Relaxed point defects in Cs2SiSe3 (C2/m)

Each is one defect in a periodic cell, named by the atoms that it adds and removes. Nearby atoms may have rearranged, and its site needn't be the most stable one. Unless it was free, the lattice is the bulk crystal's, which may come from another functional.

One Se vacancy (Cs16Se23Si8, charge +2), relaxed in r2SCAN:
47
Lattice="-5.8865 -7.4576 8.5502 5.8865 -7.4576 -8.5502 8.3989 -7.4576 8.4772" pbc="T T T"
Se 7.793 -11.096 -3.36
Se 4.33 -11.154 -1.916
Si 6.522 -11.147 -1.537
Cs 3.815 -7.456 -1.356
Se 7.111 -12.897 -0.066
Se 0.008 -13.149 0.005
Se 7.092 -9.456 0.005
Se 0.081 -9.187 0
Se 0.079 -5.731 0
Si 1.006 -14.906 0.871
Cs 10.04 -14.92 1.476
Si 7.725 -11.198 1.46
Si 0.594 -7.458 1.514
Cs 3.31 -11.065 1.573
Cs 3.308 -3.844 1.574
Se 9.925 -11.213 1.803
Se 2.758 -7.457 2.016
Se 2.746 -14.914 2.068
Cs 6.25 -14.915 3.089
Cs -1.014 -11.028 3.093
Cs 6.187 -7.459 3.066
Cs -1.013 -3.901 3.1
Se 6.455 -11.21 3.278
Se -0.777 -7.46 3.268
Se 9.179 -14.921 5.174
Se 1.905 -11.285 5.186
Cs 9.38 -18.599 5.35
Cs 9.372 -11.241 5.368
Cs 2.177 -7.46 5.462
Cs 2.313 -14.919 5.68
Se 5.701 -14.914 6.607
Se -1.557 -11.215 6.631
Se 5.541 -7.437 6.675
Cs 5.092 -18.579 6.86
Cs 5.089 -11.246 6.853
Cs -1.731 -7.455 6.859
Si 7.7 -7.455 6.918
Si 7.893 -14.917 6.984
Si 0.634 -11.229 7.01
Se 1.226 -9.48 8.483
Se 8.357 -9.2 8.529
Se 1.202 -12.92 8.552
Cs 4.421 -14.92 10.025
Si 1.838 -11.179 10.007
Se 4.039 -11.171 10.344
Se 0.571 -11.163 11.827
Se 3.24 -14.943 13.822

One Se vacancy (Cs16Se23Si8, charge -2), relaxed in r2SCAN:
47
Lattice="-5.8865 -7.4576 8.5502 5.8865 -7.4576 -8.5502 8.3989 -7.4576 8.4772" pbc="T T T"
Se 5.235 -7.472 -5.003
Se 7.868 -11.242 -3.315
Se 4.363 -11.267 -1.915
Cs 3.953 -7.485 -1.629
Si 6.554 -11.256 -1.528
Se 7.143 -12.975 -0.036
Se 7.143 -9.527 -0.036
Se -0.002 -9.241 0.002
Se -0.001 -5.762 0.001
Se -0.001 -1.156 0.001
Cs 10.738 -14.974 1.365
Si 7.731 -11.256 1.457
Si 0.563 -7.501 1.501
Si 0.671 -14.369 1.648
Cs 3.144 -11.365 1.594
Cs 3.134 -3.652 1.573
Se 9.921 -11.269 1.847
Se 2.754 -7.504 1.871
Se 2.916 -15.006 2.106
Cs 6.262 -14.948 3.027
Cs 6.137 -7.515 2.98
Cs -0.897 -3.544 3.001
Cs -0.956 -11.318 3.076
Se 6.422 -11.243 3.246
Se -0.753 -7.476 3.28
Se 9.149 -14.937 5.198
Se 1.988 -11.214 5.246
Cs 9.355 -18.777 5.404
Cs 2.26 -14.972 5.498
Cs 9.294 -11.004 5.477
Cs 2.136 -7.49 5.454
Se 5.481 -7.547 6.373
Se 5.644 -14.959 6.608
Se -1.524 -11.183 6.656
Cs 5.254 -18.822 6.884
Cs 5.264 -11.108 6.907
Si 7.835 -14.959 6.978
Si 0.671 -11.198 7.028
Cs -2.339 -7.516 7.113
Se 1.255 -12.931 8.515
Se 1.256 -9.474 8.514
Si 1.84 -11.198 10.002
Cs 4.444 -14.944 10.109
Se 4.035 -11.184 10.37
Se 0.523 -11.214 11.783
Se 3.163 -14.932 13.482
Si 1.84 -14.369 15.38

One Cs vacancy (Cs15Se24Si8, charge -1), relaxed in r2SCAN:
47
Lattice="-5.8865 -7.4576 8.5502 5.8865 -7.4576 -8.5502 8.3989 -7.4576 8.4772" pbc="T T T"
Se 5.087 -7.454 -5.429
Se 7.976 -11.206 -3.304
Se 4.477 -11.372 -1.956
Si 6.644 -11.266 -1.525
Se 0.104 -13.187 -0.135
Se 0.107 -1.726 -0.133
Se 7.267 -12.967 -0.006
Se 7.121 -9.53 0.001
Si 0.586 -14.913 1.404
Cs 3.334 -11.055 1.423
Cs 3.336 -3.862 1.423
Cs 10.276 -14.919 1.512
Si 7.789 -11.217 1.485
Si 0.444 -7.456 1.53
Se 2.639 -7.459 1.826
Se 2.749 -14.91 1.913
Se 9.981 -11.183 1.883
Cs 6.093 -7.46 2.969
Cs 6.097 -14.917 3.063
Cs -0.861 -11.223 3.086
Cs -0.866 -3.692 3.084
Se 6.489 -11.226 3.288
Se -0.797 -7.457 3.374
Se 2.087 -11.177 5.247
Se 8.991 -14.912 5.261
Cs 9.481 -18.518 5.44
Cs 9.478 -11.315 5.44
Cs 2.178 -7.461 5.42
Cs 1.906 -14.917 5.497
Se 5.452 -14.916 6.578
Se -1.41 -10.996 6.593
Se 5.635 -7.459 6.575
Si 7.842 -7.458 6.878
Cs 5.239 -18.649 6.954
Si 7.643 -14.917 7.006
Cs 5.243 -11.188 6.954
Si 0.756 -11.107 7.027
Cs -2.109 -7.457 6.986
Se 8.174 -16.638 8.538
Se 8.173 -13.193 8.534
Se 1.222 -12.843 8.554
Se 1.377 -9.409 8.55
Si 1.902 -11.161 10.039
Cs 4.484 -14.919 10.057
Se 4.094 -11.202 10.433
Se 0.596 -11.149 11.838
Se 3.197 -14.916 13.595

One Si vacancy (Cs16Se24Si7, charge -4), relaxed in r2SCAN:
47
Lattice="-5.8865 -7.4576 8.5502 5.8865 -7.4576 -8.5502 8.3989 -7.4576 8.4772" pbc="T T T"
Se 4.548 -7.456 -4.507
Se 7.848 -11.249 -3.382
Se 4.421 -11.299 -1.823
Si 6.612 -11.237 -1.544
Cs 3.994 -7.456 -1.254
Se 7.263 -9.46 -0.128
Se 7.302 -12.91 -0.047
Cs 11.002 -14.915 1.206
Si 7.847 -11.158 1.399
Cs 3.164 -11.524 1.636
Cs 3.164 -3.386 1.636
Se 10.038 -11.161 1.75
Si 0.391 -7.457 1.738
Se 2.591 -7.456 2.102
Se 3.421 -14.913 2.175
Cs 6.088 -7.457 2.82
Cs 6.634 -14.914 3.04
Cs -0.871 -11.702 3.023
Cs -0.872 -3.211 3.025
Se 6.536 -11.125 3.183
Se -0.893 -7.456 3.541
Cs 1.997 -14.914 5.192
Se 1.961 -11.12 5.17
Cs 9.514 -18.618 5.314
Cs 9.514 -11.213 5.315
Se 9.241 -14.915 5.563
Cs 2.02 -7.456 5.555
Se 5.443 -7.458 6.195
Se 5.602 -14.915 6.585
Se -1.466 -11.071 6.728
Si 7.682 -7.458 6.74
Cs 5.227 -18.679 6.78
Cs 5.227 -11.15 6.779
Si 0.725 -11.133 7.007
Si 7.749 -14.915 7.191
Cs -2.669 -7.457 7.322
Se 8.118 -20.504 7.97
Se 8.118 -9.327 7.97
Se 1.376 -12.909 8.424
Se 1.413 -9.459 8.505
Se 8.193 -16.648 8.744
Se 8.192 -13.182 8.743
Si 1.959 -11.211 9.951
Cs 4.556 -14.913 10.064
Se 4.149 -11.208 10.3
Se 0.649 -11.245 11.735
Se 3.081 -14.916 13.39

One interstitial Se atom (Cs16Se25Si8, charge -2), relaxed in r2SCAN:
49
Lattice="-5.8865 -7.4576 8.5502 5.8865 -7.4576 -8.5502 8.3989 -7.4576 8.4772" pbc="T T T"
Se 5.131 -7.435 -5.213
Se 7.758 -11.223 -3.373
Se 4.345 -11.081 -2.36
Cs 4.133 -7.638 -1.494
Si 6.48 -11.217 -1.396
Se 7.899 -13.004 -0.252
Se 7.66 -9.422 -0.198
Se 5.336 -11.435 0.713
Cs 10.453 -14.866 1.41
Si 0.468 -14.904 1.489
Si 7.622 -11.243 1.47
Si 0.458 -7.456 1.47
Se 2.665 -14.908 1.812
Cs 2.295 -11.146 1.755
Se 2.66 -7.452 1.787
Cs 3.178 -3.72 1.771
Se 9.91 -11.154 2.007
Cs 6.235 -14.64 2.828
Cs 6.247 -7.709 2.873
Cs -0.885 -3.729 2.909
Cs -1.234 -11.188 3.295
Se -0.762 -7.477 3.321
Se 6.748 -11.166 3.636
Se 9.214 -14.92 5.236
Se 1.874 -11.217 5.249
Cs 9.328 -18.63 5.424
Cs 2.214 -15.01 5.376
Cs 2.238 -7.429 5.358
Cs 9.529 -11.161 5.578
Se 5.612 -14.891 6.4
Se 5.637 -7.458 6.417
Si 7.77 -14.905 6.906
Se -1.52 -11.19 6.864
Cs 5.133 -11.178 6.851
Si 7.795 -7.446 6.924
Cs 4.931 -18.638 7.042
Si 0.683 -11.203 7.118
Cs -1.698 -7.124 7.113
Se 8.179 -20.643 8.506
Se 8.155 -16.626 8.487
Se 8.241 -13.192 8.464
Se 1.363 -12.942 8.534
Se 1.359 -9.464 8.528
Se 8.247 -9.165 8.48
Cs 4.534 -14.978 9.932
Si 1.897 -11.198 10.035
Se 4.085 -11.197 10.421
Se 0.561 -11.2 11.797
Se 3.363 -14.879 13.812

One interstitial Cs atom (Cs17Se24Si8, charge +1), relaxed in r2SCAN:
49
Lattice="-5.8865 -7.4576 8.5502 5.8865 -7.4576 -8.5502 8.3989 -7.4576 8.4772" pbc="T T T"
Se 5.099 -7.457 -5.292
Se 7.703 -11.38 -3.366
Se 4.328 -11.171 -1.841
Si 6.513 -11.204 -1.51
Cs 3.906 -7.516 -1.536
Se 7.25 -9.446 -0.131
Se 7.195 -12.885 -0.039
Se 0.026 -1.727 -0.003
Cs 3.176 -3.963 1.188
Cs 10.422 -14.961 1.435
Si 7.735 -11.131 1.449
Si 0.537 -14.901 1.479
Si 0.53 -7.474 1.514
Cs 3.144 -11.161 1.559
Se 2.733 -14.829 1.89
Se 9.899 -11.2 1.943
Se 2.722 -7.501 1.894
Cs 6.634 -14.562 2.956
Cs -0.928 -11.161 3.026
Cs 6.175 -7.504 2.991
Cs -1.042 -3.742 3.083
Se 6.383 -11.068 3.206
Se -0.759 -7.466 3.311
Cs 4.197 -16.864 4.174
Se 9.209 -14.916 5.231
Se 2.014 -11.045 5.261
Cs 9.429 -18.662 5.389
Cs 9.329 -11.156 5.427
Cs 1.83 -14.55 5.505
Cs 2.202 -7.479 5.458
Se 5.652 -14.867 6.521
Se -1.507 -11.202 6.497
Se 5.644 -7.51 6.545
Cs 5.248 -11.177 6.896
Si 7.834 -7.475 6.942
Si 7.842 -14.914 6.977
Si 0.652 -11.126 7.01
Cs -1.981 -7.455 6.971
Cs 5.179 -18.854 7.224
Se 8.368 -20.649 8.447
Se 8.329 -16.647 8.472
Se 8.36 -13.194 8.492
Se 1.191 -12.886 8.491
Se 1.112 -9.451 8.608
Cs 4.496 -14.908 10.019
Si 1.872 -11.214 9.974
Se 4.059 -11.159 10.294
Se 0.699 -11.425 11.837
Se 3.253 -14.924 13.707

Si in place of one Se atom (Cs16Se23Si9, charge -2), relaxed in r2SCAN:
48
Lattice="-5.8865 -7.4576 8.5502 5.8865 -7.4576 -8.5502 8.3989 -7.4576 8.4772" pbc="T T T"
Se 5.241 -7.528 -5.139
Se 7.931 -11.215 -3.302
Se 4.402 -11.19 -1.94
Cs 3.933 -7.47 -1.666
Si 6.589 -11.205 -1.539
Si 0.014 -13.058 -0.008
Se 7.138 -12.933 -0.038
Se 7.144 -9.471 -0.038
Se 0.003 -5.684 0.001
Si 0.542 -14.783 1.423
Cs 10.705 -14.849 1.368
Cs 3.08 -11.331 1.504
Si 7.698 -11.206 1.462
Si 0.578 -7.423 1.49
Cs 3.151 -3.679 1.525
Se 9.884 -11.2 1.864
Se 2.775 -7.442 1.857
Se 2.78 -15.03 2.02
Cs 6.175 -14.931 3.022
Cs 6.156 -7.483 3.007
Cs -0.91 -3.644 3.05
Cs -0.955 -11.278 3.056
Se 6.363 -11.214 3.231
Se -0.711 -7.425 3.295
Se 9.103 -14.885 5.18
Se 1.995 -11.198 5.237
Cs 9.36 -18.734 5.411
Cs 9.314 -11.103 5.422
Cs 2.239 -14.942 5.469
Cs 2.222 -7.474 5.457
Se 5.615 -7.55 6.455
Se 5.622 -14.888 6.623
Se -1.515 -11.172 6.63
Cs 5.255 -11.127 6.947
Cs 5.331 -18.784 6.972
Si 7.819 -14.879 6.989
Si 0.674 -11.186 7.019
Si 7.859 -7.324 7.046
Cs -2.312 -7.382 7.103
Se 8.392 -16.595 8.479
Se 1.253 -12.918 8.514
Se 1.252 -9.462 8.513
Se 8.393 -9.204 8.474
Si 1.838 -11.184 10.005
Cs 4.463 -14.93 10.142
Se 4.029 -11.171 10.389
Se 0.52 -11.194 11.788
Se 3.159 -14.988 13.609
